Relaxed structures from a DFT study of a Si dangling bond (backed by two O and one Si) near the interface of SiO2 on Si(001) (model 2)

They can include metastable forms and reference structures, such as a clean host or a free molecule. Learned potentials proposed many of the starting structures, and made any amorphous part.

A reaction's end (H8NO84Si167, net moment 1 μB), relaxed in r2SCAN:
260
Lattice="12.1738 0 0 0 12.1738 0 0.0833 -0.0539 29.9199" pbc="T T T"
H 12.115 8.176 0.06
Si 9.07 6.949 0.223
Si 7.035 10.75 0.557
Si 4.111 5.247 0.68
O 7.852 7.934 0.67
Si 0.937 0.412 0.834
O 8.603 5.569 0.927
H 3.528 1.233 1.107
Si 10.069 3.011 1.103
O 3.862 6.798 1.066
Si 11.165 7.754 1.106
O 2.046 11.423 1.15
Si 4.913 1.759 1.225
Si 0.03 4.1 1.233
Si 10.913 11.645 1.27
O 2.987 9.1 1.889
Si 7.319 8.839 1.955
Si 6.146 0.055 2.227
Si 8.737 4.591 2.241
Si 1.138 2.336 2.312
Si 4.739 3.756 2.38
Si 3.542 7.651 2.426
Si 9.922 1.152 2.491
Si 12.059 6.069 2.478
Si 10.995 9.656 2.476
Si 2.514 10.563 2.465
Si 6.742 4.272 3.544
Si 5.589 8 3.517
Si 7.931 0.661 3.647
Si 9.034 9.187 3.633
Si 4.352 11.496 3.628
Si 2.962 3.003 3.696
Si 1.8 6.676 3.719
Si 10.273 5.459 3.831
Si 0.638 10.222 3.84
Si 11.648 1.812 3.888
Si 6.129 6.124 4.906
Si 3.68 1.162 4.992
Si 7.309 2.478 5.001
Si 4.94 9.712 5.028
Si 8.492 10.993 5.029
Si 2.394 4.837 5.066
Si 9.641 7.348 5.058
Si 0.05 12.105 5.144
Si 10.971 3.656 5.171
Si 1.223 8.43 5.184
Si 4.293 5.477 6.323
Si 1.895 0.561 6.434
Si 5.489 1.828 6.366
Si 9.112 3.03 6.44
Si 7.857 6.699 6.416
Si 11.502 7.884 6.45
Si 3.105 9.093 6.418
Si 6.705 10.358 6.417
Si 10.335 11.537 6.418
Si 0.618 4.267 6.5
Si 4.882 3.658 7.734
Si 6.097 0.008 7.755
Si 9.739 1.191 7.779
Si 1.252 2.395 7.787
Si 8.502 4.869 7.78
Si 12.144 6.085 7.833
Si 3.68 7.268 7.761
Si 7.28 8.528 7.78
Si 10.938 9.725 7.795
Si 2.484 10.917 7.79
Si 7.921 0.578 9.13
Si 11.585 1.774 9.136
Si 3.07 3.034 9.134
Si 6.689 4.245 9.144
Si 1.836 6.71 9.138
Si 5.466 7.913 9.148
Si 9.108 9.116 9.138
Si 0.621 10.329 9.129
Si 4.294 11.567 9.139
Si 10.32 5.456 9.171
Si 3.671 1.199 10.51
Si 7.288 2.383 10.483
Si 10.944 3.596 10.484
Si 2.445 4.869 10.476
Si 6.098 6.096 10.492
Si 9.726 7.313 10.505
Si 1.225 8.533 10.522
Si 4.872 9.751 10.507
Si 8.526 10.94 10.507
Si 12.195 12.127 10.528
Si 9.116 2.955 11.831
Si 0.602 4.246 11.808
Si 4.276 5.477 11.837
Si 1.862 0.554 11.89
Si 5.485 1.788 11.889
Si 7.911 6.726 11.868
Si 11.544 7.935 11.869
Si 3.044 9.179 11.879
Si 6.698 10.358 11.864
Si 10.362 11.498 11.884
Si 8.5 4.819 13.107
Si 12.114 6.066 13.147
Si 9.712 1.128 13.225
Si 1.255 2.431 13.15
Si 4.906 3.658 13.201
Si 3.688 7.329 13.161
Si 7.351 8.593 13.244
Si 10.978 9.712 13.338
Si 6.038 12.116 13.285
Si 2.432 10.933 13.362
Si 1.799 6.727 14.394
Si 11.6 1.792 14.46
Si 3.082 3.029 14.519
Si 6.74 4.277 14.55
Si 10.26 5.432 14.483
Si 5.52 7.933 14.533
Si 7.873 0.513 14.622
Si 9.148 9.135 14.727
Si 0.601 10.333 14.777
Si 4.271 11.487 14.771
Si 2.515 4.962 15.711
Si 10.955 3.597 15.781
Si 7.4 2.448 15.861
Si 6.343 6.193 15.856
Si 9.396 7.095 15.91
Si 12.152 0.132 16.018
Si 3.667 1.267 15.977
Si 1.16 8.339 15.986
Si 4.854 9.545 16.132
Si 8.514 10.968 16.168
O 7.849 6.67 16.514
Si 0.577 4.486 16.962
Si 4.206 6.006 17.035
Si 11.475 7.287 17.123
Si 5.566 1.986 17.194
Si 9.35 2.604 17.187
Si 10.106 0.275 17.258
Si 1.788 0.9 17.349
Si 3.208 8.197 17.285
O 12.112 5.861 17.635
Si 6.746 9.954 17.564
O 5.289 3.295 18.125
O 6.077 0.849 18.251
H 2.145 11.958 18.264
Si 1.422 2.983 18.503
O 11.297 8.11 18.523
O 9.162 3.4 18.649
Si 4.227 4.37 18.701
O 2.999 8.521 18.903
Si 6.036 11.627 19.021
O 2.847 3.587 19.054
Si 7.264 8.288 19.275
O 9.845 10.174 19.272
Si 10.483 11.665 19.414
O 6.262 7.031 19.482
O 8.814 7.86 19.541
Si 10.248 8.656 19.582
O 4.554 11.403 19.649
O 0.439 2.877 19.797
O 12.049 11.645 19.891
O 4.824 4.879 20.133
Si 8.913 3.242 20.237
O 7.08 11.709 20.301
O 7.872 2.024 20.478
Si 2.951 8.329 20.5
Si 5.36 6.293 20.647
O 9.651 0.118 20.67
O 2.321 0.02 20.824
Si 8.134 0.541 21.035
O 10.293 2.893 21
O 8.248 4.53 20.975
O 4.12 7.288 20.994
O 1.468 7.921 20.985
O 10.987 8.649 21.008
N 6.925 9.074 20.994
H 7.205 10.065 21.019
Si 3.657 11.289 20.986
Si 11.883 2.73 21.216
O 3.317 9.729 21.216
Si 0.741 12.084 21.199
H 5.936 9.056 21.252
H 7.423 8.553 21.717
O 0.142 1.283 21.799
O 11.737 6.355 21.807
Si 12.214 7.894 21.754
O 6.317 5.999 21.934
O 4.572 11.719 22.241
O 0.143 3.83 22.3
Si 7.356 4.789 22.316
O 0.675 10.943 22.317
H 7.939 0.418 22.483
O 6.612 3.414 22.76
Si 12.028 5.266 22.955
O 0.118 8.607 23.216
O 8.261 5.251 23.582
Si 12.231 10.189 23.589
O 1.166 5.78 23.721
Si 4.602 0.019 23.787
O 4.973 1.583 23.757
O 10.717 10.737 23.794
O 10.825 5.29 24.015
Si 6.125 2.645 24.109
O 3.144 11.921 24.429
Si 9.434 4.792 24.621
O 5.721 11.395 24.619
O 9.536 3.176 24.716
O 7.333 1.842 24.844
O 8.212 10.637 24.752
O 6.339 8.879 24.936
O 0.971 10.489 24.896
O 3.249 5.225 25.018
O 5.616 6.361 24.956
Si 9.733 11.094 25.033
O 5.504 3.755 25.089
O 9.669 0.536 25.227
Si 1.663 5.405 25.2
Si 6.737 10.393 25.358
Si 8.841 1.915 25.452
Si 4.753 5.105 25.512
Si 2.394 10.983 25.51
O 0.984 3.979 25.61
Si 6.061 7.606 25.887
O 3.331 9.718 25.883
O 9.211 5.46 26.078
O 1.289 6.627 26.198
O 10.304 10.174 26.228
O 2.931 2.483 26.556
O 7.398 7.253 26.717
O 0.467 1.559 26.82
Si 1.389 2.917 26.777
O 4.872 7.923 26.93
O 2.163 11.762 26.901
O 8.792 2.236 27.027
O 6.682 10.532 26.981
O 4.743 5.173 27.125
H 3.628 2.632 27.205
Si 8.288 6.028 27.286
Si 3.743 9.009 27.293
O 12.026 8.507 27.494
Si 1.1 7.435 27.596
Si 11.13 9.876 27.58
Si 0.907 0.236 27.685
O 7.309 4.819 27.76
O 12.008 11.215 27.839
O 2.436 8.305 27.926
O 5.436 2.922 28.083
O 1.144 3.7 28.15
Si 5.777 4.513 28.166
O 5.532 0.301 28.256
O 4.429 10.067 28.319
Si 5.851 10.873 28.372
O 9.281 0.151 28.498
Si 8.889 1.724 28.547
O 9.159 6.596 28.528
O 0.932 6.282 28.735
O 10.007 9.79 28.764
Si 5.873 1.68 29.051
O 1.272 0.746 29.178
O 7.467 1.841 29.297
Si 1.318 4.79 29.313
O 9.897 2.646 29.405
O 5.499 5.131 29.622
Si 9.396 11.097 29.597
O 2.894 4.721 29.747

A reaction's end (H8NO84Si167, net moment 1 μB), relaxed in r2SCAN:
260
Lattice="12.1738 0 0 0 12.1738 0 0.0833 -0.0539 29.9199" pbc="T T T"
H 12.137 8.183 0.075
Si 9.082 6.955 0.224
Si 7.04 10.751 0.558
Si 4.122 5.25 0.682
O 7.864 7.938 0.676
Si 0.948 0.412 0.834
O 8.617 5.579 0.941
H 3.54 1.235 1.129
Si 10.075 3.012 1.107
O 3.873 6.8 1.072
Si 11.177 7.759 1.109
Si 4.925 1.763 1.234
Si 0.038 4.101 1.237
O 2.056 11.424 1.159
Si 10.922 11.649 1.276
O 2.996 9.101 1.901
Si 7.328 8.844 1.956
Si 6.158 0.056 2.229
Si 8.746 4.594 2.245
Si 1.146 2.337 2.315
Si 4.749 3.761 2.386
Si 3.551 7.651 2.429
Si 9.932 1.154 2.499
Si 12.066 6.071 2.481
Si 11.005 9.659 2.481
Si 2.524 10.565 2.471
Si 6.751 4.274 3.55
Si 5.598 8.001 3.521
Si 9.043 9.189 3.636
Si 4.364 11.498 3.632
Si 7.941 0.663 3.652
Si 2.969 3.007 3.697
Si 1.807 6.677 3.721
Si 10.284 5.459 3.837
Si 0.647 10.224 3.845
Si 11.659 1.814 3.892
Si 6.14 6.126 4.913
Si 3.688 1.164 4.993
Si 7.319 2.479 5.007
Si 4.949 9.714 5.032
Si 8.502 10.994 5.034
Si 2.402 4.839 5.069
Si 9.648 7.35 5.061
Si 0.059 12.107 5.147
Si 10.982 3.656 5.175
Si 1.232 8.43 5.186
Si 4.301 5.479 6.326
Si 1.905 0.563 6.436
Si 5.498 1.829 6.368
Si 9.122 3.033 6.444
Si 7.866 6.703 6.421
Si 3.113 9.094 6.42
Si 6.714 10.359 6.421
Si 10.345 11.539 6.42
Si 0.628 4.27 6.504
Si 11.511 7.886 6.451
Si 4.892 3.658 7.734
Si 6.105 0.01 7.756
Si 9.748 1.191 7.781
Si 1.26 2.398 7.79
Si 8.509 4.872 7.782
Si 12.151 6.087 7.836
Si 3.689 7.271 7.763
Si 7.289 8.53 7.786
Si 10.947 9.727 7.799
Si 2.493 10.919 7.793
Si 7.929 0.581 9.13
Si 11.594 1.774 9.137
Si 3.078 3.036 9.135
Si 6.697 4.247 9.144
Si 1.842 6.713 9.139
Si 9.118 9.118 9.143
Si 0.631 10.331 9.133
Si 4.303 11.57 9.14
Si 10.327 5.458 9.173
Si 5.474 7.916 9.15
Si 3.679 1.201 10.512
Si 7.296 2.386 10.486
Si 10.951 3.594 10.483
Si 2.452 4.873 10.476
Si 6.108 6.097 10.494
Si 9.735 7.315 10.507
Si 1.234 8.533 10.525
Si 4.88 9.755 10.511
Si 8.535 10.943 10.511
Si 0.031 12.13 10.531
Si 9.124 2.953 11.835
Si 0.609 4.246 11.804
Si 4.283 5.482 11.837
Si 1.871 0.561 11.895
Si 5.493 1.788 11.89
Si 7.919 6.729 11.869
Si 11.552 7.936 11.872
Si 3.054 9.182 11.885
Si 6.705 10.365 11.866
Si 10.372 11.5 11.891
Si 8.507 4.822 13.105
Si 12.131 6.065 13.145
Si 9.718 1.128 13.236
Si 1.257 2.438 13.155
Si 4.908 3.655 13.197
Si 3.699 7.334 13.164
Si 7.359 8.596 13.243
Si 10.984 9.717 13.342
Si 6.045 12.123 13.289
Si 2.443 10.938 13.37
Si 1.81 6.73 14.394
Si 11.608 1.792 14.468
Si 3.083 3.037 14.52
Si 6.75 4.266 14.542
Si 10.276 5.423 14.477
Si 5.528 7.956 14.539
Si 7.879 0.505 14.632
Si 9.141 9.16 14.729
Si 0.606 10.34 14.78
Si 4.281 11.491 14.776
Si 2.543 4.979 15.718
Si 10.979 3.6 15.79
Si 6.358 6.194 15.84
Si 7.413 2.447 15.865
Si 9.407 7.104 15.886
Si 12.153 0.135 16.03
Si 3.667 1.276 15.974
Si 1.164 8.341 15.982
Si 4.879 9.562 16.155
Si 8.487 10.965 16.202
O 7.874 6.646 16.453
Si 0.604 4.493 16.977
Si 4.227 6.02 17.061
Si 11.486 7.295 17.142
Si 5.571 1.985 17.192
Si 9.365 2.61 17.204
Si 10.109 0.267 17.269
Si 3.215 8.218 17.299
Si 1.794 0.9 17.355
O 12.121 5.865 17.636
Si 6.755 9.929 17.626
O 5.311 3.313 18.095
O 6.057 0.833 18.221
H 2.158 11.951 18.255
Si 1.443 2.983 18.519
O 11.319 8.143 18.51
O 9.176 3.411 18.654
Si 4.258 4.37 18.721
O 2.993 8.547 18.896
O 2.878 3.574 19.043
Si 6.02 11.623 19.037
O 9.859 10.178 19.259
O 8.834 7.824 19.418
Si 7.252 8.312 19.421
Si 10.486 11.66 19.431
O 6.313 6.96 19.456
Si 10.224 8.645 19.568
O 4.524 11.432 19.634
O 0.463 2.894 19.808
O 12.056 11.661 19.889
O 4.852 4.868 20.142
Si 8.924 3.264 20.251
O 7.06 11.776 20.288
O 7.89 2.049 20.488
Si 2.961 8.33 20.501
Si 5.382 6.31 20.635
O 9.654 0.144 20.66
O 2.327 0.029 20.831
N 6.806 9.068 20.884
Si 8.13 0.552 21.035
O 10.315 2.924 20.997
O 8.262 4.55 20.988
O 4.088 7.244 20.951
O 1.467 7.909 20.961
O 10.988 8.63 20.984
Si 3.661 11.278 20.988
H 7.009 10.032 21.086
Si 11.898 2.74 21.227
O 3.266 9.737 21.219
Si 0.751 12.09 21.202
Si 12.216 7.89 21.731
H 6.757 8.517 21.732
O 0.147 1.29 21.8
O 11.749 6.347 21.804
O 6.299 5.995 21.951
H 8.867 9.89 22.163
O 4.566 11.724 22.244
O 0.165 3.83 22.319
Si 7.354 4.806 22.322
O 0.67 10.954 22.321
H 7.948 0.441 22.485
O 6.624 3.418 22.765
Si 12.037 5.271 22.96
O 0.12 8.606 23.196
O 8.258 5.25 23.599
Si 0.067 10.181 23.586
O 1.171 5.785 23.735
Si 4.609 0.018 23.783
O 4.982 1.584 23.763
O 10.738 10.743 23.822
O 10.832 5.292 24.019
Si 6.135 2.646 24.108
O 3.155 11.922 24.44
Si 9.439 4.797 24.622
O 5.725 11.403 24.634
O 9.549 3.181 24.732
O 8.222 10.653 24.791
O 7.342 1.846 24.852
O 0.99 10.465 24.894
O 3.256 5.219 25.034
O 5.625 6.364 24.972
O 6.344 8.885 24.961
Si 9.745 11.101 25.049
O 5.514 3.753 25.096
O 9.687 0.544 25.246
Si 1.671 5.403 25.207
Si 6.741 10.4 25.365
Si 8.849 1.919 25.455
Si 4.764 5.104 25.516
Si 2.406 10.974 25.508
O 0.994 3.976 25.624
Si 6.069 7.61 25.899
O 3.347 9.714 25.896
O 9.225 5.463 26.086
O 1.297 6.62 26.214
O 10.314 10.182 26.25
O 2.933 2.456 26.579
O 7.405 7.254 26.735
O 0.471 1.555 26.832
Si 1.396 2.91 26.785
O 2.163 11.748 26.903
O 8.791 2.238 27.037
O 4.884 7.918 26.953
O 6.68 10.541 26.995
O 4.753 5.168 27.133
H 3.643 2.656 27.2
Si 8.301 6.03 27.288
Si 3.752 9.004 27.303
O 12.034 8.504 27.513
Si 1.11 7.434 27.604
Si 11.142 9.875 27.593
Si 0.918 0.231 27.689
O 7.327 4.82 27.776
O 2.444 8.302 27.94
O 12.018 11.212 27.871
O 5.452 2.923 28.094
O 1.154 3.695 28.162
Si 5.792 4.516 28.169
O 5.522 0.3 28.279
O 4.43 10.062 28.34
Si 5.847 10.873 28.376
O 9.294 0.152 28.508
Si 8.894 1.723 28.55
O 9.174 6.596 28.535
O 0.941 6.283 28.75
O 10.019 9.786 28.784
Si 5.881 1.68 29.058
O 1.289 0.745 29.184
O 7.475 1.826 29.312
Si 1.327 4.789 29.315
O 9.898 2.646 29.416
O 5.51 5.131 29.628
Si 9.405 11.096 29.601
O 2.9 4.718 29.763

A reaction's end (H8NO84Si167, net moment 1 μB), relaxed in r2SCAN:
260
Lattice="12.1738 0 0 0 12.1738 0 0.0833 -0.0539 29.9199" pbc="T T T"
H 12.117 8.177 0.061
Si 9.071 6.95 0.223
Si 7.035 10.75 0.557
Si 4.111 5.247 0.68
O 7.853 7.935 0.67
Si 0.937 0.412 0.834
O 8.603 5.57 0.927
H 3.529 1.234 1.106
Si 10.069 3.012 1.103
O 3.862 6.798 1.066
Si 11.166 7.755 1.106
O 2.047 11.423 1.15
Si 4.913 1.76 1.225
Si 0.03 4.1 1.233
Si 10.913 11.645 1.27
O 2.987 9.1 1.889
Si 7.319 8.839 1.955
Si 6.146 0.055 2.226
Si 8.737 4.592 2.24
Si 1.139 2.336 2.312
Si 4.74 3.757 2.38
Si 3.542 7.651 2.425
Si 9.922 1.153 2.491
Si 12.059 6.069 2.478
Si 10.995 9.656 2.476
Si 2.514 10.564 2.464
Si 6.743 4.272 3.544
Si 5.589 8 3.517
Si 7.931 0.662 3.647
Si 9.034 9.188 3.633
Si 4.352 11.497 3.628
Si 2.962 3.003 3.695
Si 1.8 6.677 3.719
Si 10.273 5.459 3.831
Si 0.638 10.222 3.84
Si 11.648 1.812 3.887
Si 6.13 6.124 4.905
Si 3.68 1.163 4.991
Si 7.309 2.478 5.001
Si 4.94 9.713 5.027
Si 8.492 10.993 5.029
Si 2.394 4.837 5.066
Si 9.641 7.348 5.058
Si 0.05 12.106 5.144
Si 10.971 3.656 5.171
Si 1.223 8.43 5.184
Si 4.293 5.478 6.323
Si 1.895 0.561 6.434
Si 5.489 1.829 6.366
Si 9.112 3.031 6.44
Si 7.858 6.699 6.415
Si 11.502 7.885 6.45
Si 3.105 9.093 6.418
Si 6.705 10.358 6.417
Si 10.335 11.538 6.418
Si 0.618 4.268 6.5
Si 4.882 3.658 7.734
Si 6.097 0.009 7.755
Si 9.739 1.191 7.779
Si 1.252 2.396 7.787
Si 8.502 4.869 7.78
Si 12.144 6.086 7.833
Si 3.68 7.268 7.761
Si 7.28 8.528 7.78
Si 10.938 9.726 7.795
Si 2.484 10.918 7.79
Si 7.921 0.578 9.13
Si 11.585 1.775 9.136
Si 3.07 3.035 9.134
Si 6.689 4.245 9.144
Si 1.836 6.711 9.138
Si 5.466 7.914 9.148
Si 9.108 9.116 9.138
Si 0.621 10.329 9.129
Si 4.294 11.567 9.139
Si 10.32 5.456 9.171
Si 3.671 1.199 10.51
Si 7.288 2.384 10.483
Si 10.944 3.596 10.483
Si 2.445 4.87 10.476
Si 6.098 6.096 10.492
Si 9.726 7.313 10.505
Si 1.225 8.533 10.522
Si 4.872 9.752 10.507
Si 8.526 10.94 10.507
Si 12.195 12.128 10.528
Si 9.116 2.956 11.831
Si 0.602 4.246 11.808
Si 4.276 5.478 11.837
Si 1.862 0.555 11.89
Si 5.485 1.788 11.889
Si 7.911 6.727 11.868
Si 11.544 7.935 11.869
Si 3.044 9.18 11.879
Si 6.698 10.359 11.863
Si 10.361 11.499 11.884
Si 8.5 4.82 13.107
Si 12.113 6.067 13.147
Si 9.712 1.129 13.225
Si 1.255 2.431 13.15
Si 4.906 3.659 13.201
Si 3.688 7.33 13.161
Si 7.351 8.594 13.244
Si 10.977 9.713 13.338
Si 6.038 12.117 13.285
Si 2.432 10.934 13.362
Si 1.799 6.727 14.394
Si 11.6 1.792 14.46
Si 3.082 3.03 14.519
Si 6.74 4.277 14.55
Si 10.259 5.433 14.483
Si 5.52 7.933 14.533
Si 7.872 0.513 14.622
Si 9.148 9.135 14.726
Si 0.6 10.333 14.776
Si 4.27 11.487 14.77
Si 2.515 4.962 15.711
Si 10.955 3.598 15.781
Si 7.4 2.449 15.861
Si 6.343 6.194 15.856
Si 9.395 7.096 15.91
Si 12.152 0.132 16.018
Si 3.666 1.268 15.977
Si 1.16 8.339 15.986
Si 4.853 9.545 16.132
Si 8.514 10.969 16.168
O 7.849 6.671 16.514
Si 0.577 4.486 16.962
Si 4.206 6.006 17.035
Si 11.475 7.287 17.122
Si 5.566 1.986 17.194
Si 9.35 2.604 17.187
Si 10.106 0.275 17.258
Si 1.789 0.899 17.349
Si 3.208 8.198 17.285
O 12.111 5.862 17.635
Si 6.745 9.954 17.563
O 5.289 3.295 18.124
O 6.076 0.849 18.251
H 2.146 11.956 18.262
Si 1.422 2.983 18.502
O 11.297 8.11 18.522
O 9.162 3.4 18.649
Si 4.226 4.37 18.701
O 2.998 8.521 18.903
Si 6.036 11.627 19.021
O 2.847 3.587 19.053
Si 7.264 8.287 19.274
O 9.844 10.174 19.271
Si 10.483 11.664 19.414
O 6.262 7.031 19.482
O 8.814 7.86 19.539
Si 10.248 8.655 19.581
O 4.554 11.401 19.648
O 0.439 2.876 19.796
O 12.049 11.645 19.89
O 4.824 4.879 20.132
Si 8.913 3.242 20.237
O 7.08 11.708 20.3
O 7.872 2.024 20.478
Si 2.951 8.329 20.5
Si 5.36 6.293 20.647
O 9.651 0.118 20.67
O 2.321 0.019 20.824
Si 8.134 0.54 21.034
O 10.293 2.894 21
O 8.248 4.53 20.975
O 4.12 7.288 20.994
O 1.467 7.92 20.985
O 10.987 8.649 21.008
N 6.927 9.074 20.994
H 7.204 10.065 21.018
Si 3.657 11.289 20.985
Si 11.883 2.729 21.215
O 3.315 9.729 21.217
Si 0.741 12.083 21.199
H 5.938 9.053 21.253
H 7.428 8.553 21.715
O 0.142 1.282 21.799
O 11.736 6.355 21.807
Si 12.214 7.894 21.753
O 6.317 5.999 21.934
O 4.572 11.718 22.241
O 0.145 3.83 22.299
Si 7.356 4.788 22.316
O 0.675 10.943 22.317
H 7.938 0.417 22.482
O 6.612 3.414 22.76
Si 12.029 5.266 22.955
O 0.118 8.607 23.216
O 8.261 5.251 23.582
Si 12.231 10.188 23.589
O 1.166 5.78 23.721
Si 4.602 0.019 23.787
O 4.973 1.582 23.756
O 10.717 10.736 23.794
O 10.825 5.288 24.015
Si 6.124 2.645 24.109
O 3.144 11.921 24.429
Si 9.434 4.791 24.621
O 5.721 11.395 24.619
O 9.535 3.175 24.716
O 7.332 1.842 24.844
O 8.212 10.637 24.752
O 6.339 8.878 24.936
O 0.971 10.489 24.895
O 3.249 5.225 25.017
O 5.617 6.36 24.956
Si 9.733 11.094 25.033
O 5.504 3.754 25.088
O 9.669 0.536 25.227
Si 1.664 5.405 25.199
Si 6.737 10.393 25.358
Si 8.84 1.915 25.451
Si 4.753 5.105 25.512
Si 2.394 10.983 25.51
O 0.986 3.978 25.61
Si 6.061 7.606 25.887
O 3.331 9.718 25.882
O 9.211 5.46 26.078
O 1.289 6.627 26.198
O 10.304 10.174 26.228
O 2.932 2.483 26.556
O 7.399 7.254 26.718
O 0.468 1.559 26.819
Si 1.39 2.917 26.777
O 4.872 7.922 26.929
O 2.163 11.761 26.901
O 8.792 2.235 27.027
O 6.683 10.532 26.981
O 4.743 5.173 27.125
H 3.629 2.632 27.206
Si 8.289 6.029 27.286
Si 3.743 9.008 27.293
O 12.026 8.507 27.494
Si 1.101 7.435 27.595
Si 11.13 9.875 27.579
Si 0.907 0.236 27.684
O 7.31 4.819 27.76
O 12.008 11.215 27.839
O 2.436 8.305 27.926
O 5.437 2.922 28.083
O 1.144 3.699 28.15
Si 5.777 4.513 28.166
O 5.532 0.301 28.256
O 4.43 10.067 28.318
Si 5.852 10.873 28.372
O 9.281 0.151 28.498
Si 8.889 1.724 28.547
O 9.16 6.596 28.528
O 0.933 6.282 28.734
O 10.007 9.79 28.764
Si 5.873 1.68 29.051
O 1.272 0.745 29.178
O 7.467 1.841 29.298
Si 1.318 4.79 29.312
O 9.897 2.646 29.405
O 5.499 5.131 29.621
Si 9.396 11.097 29.597
O 2.894 4.721 29.746
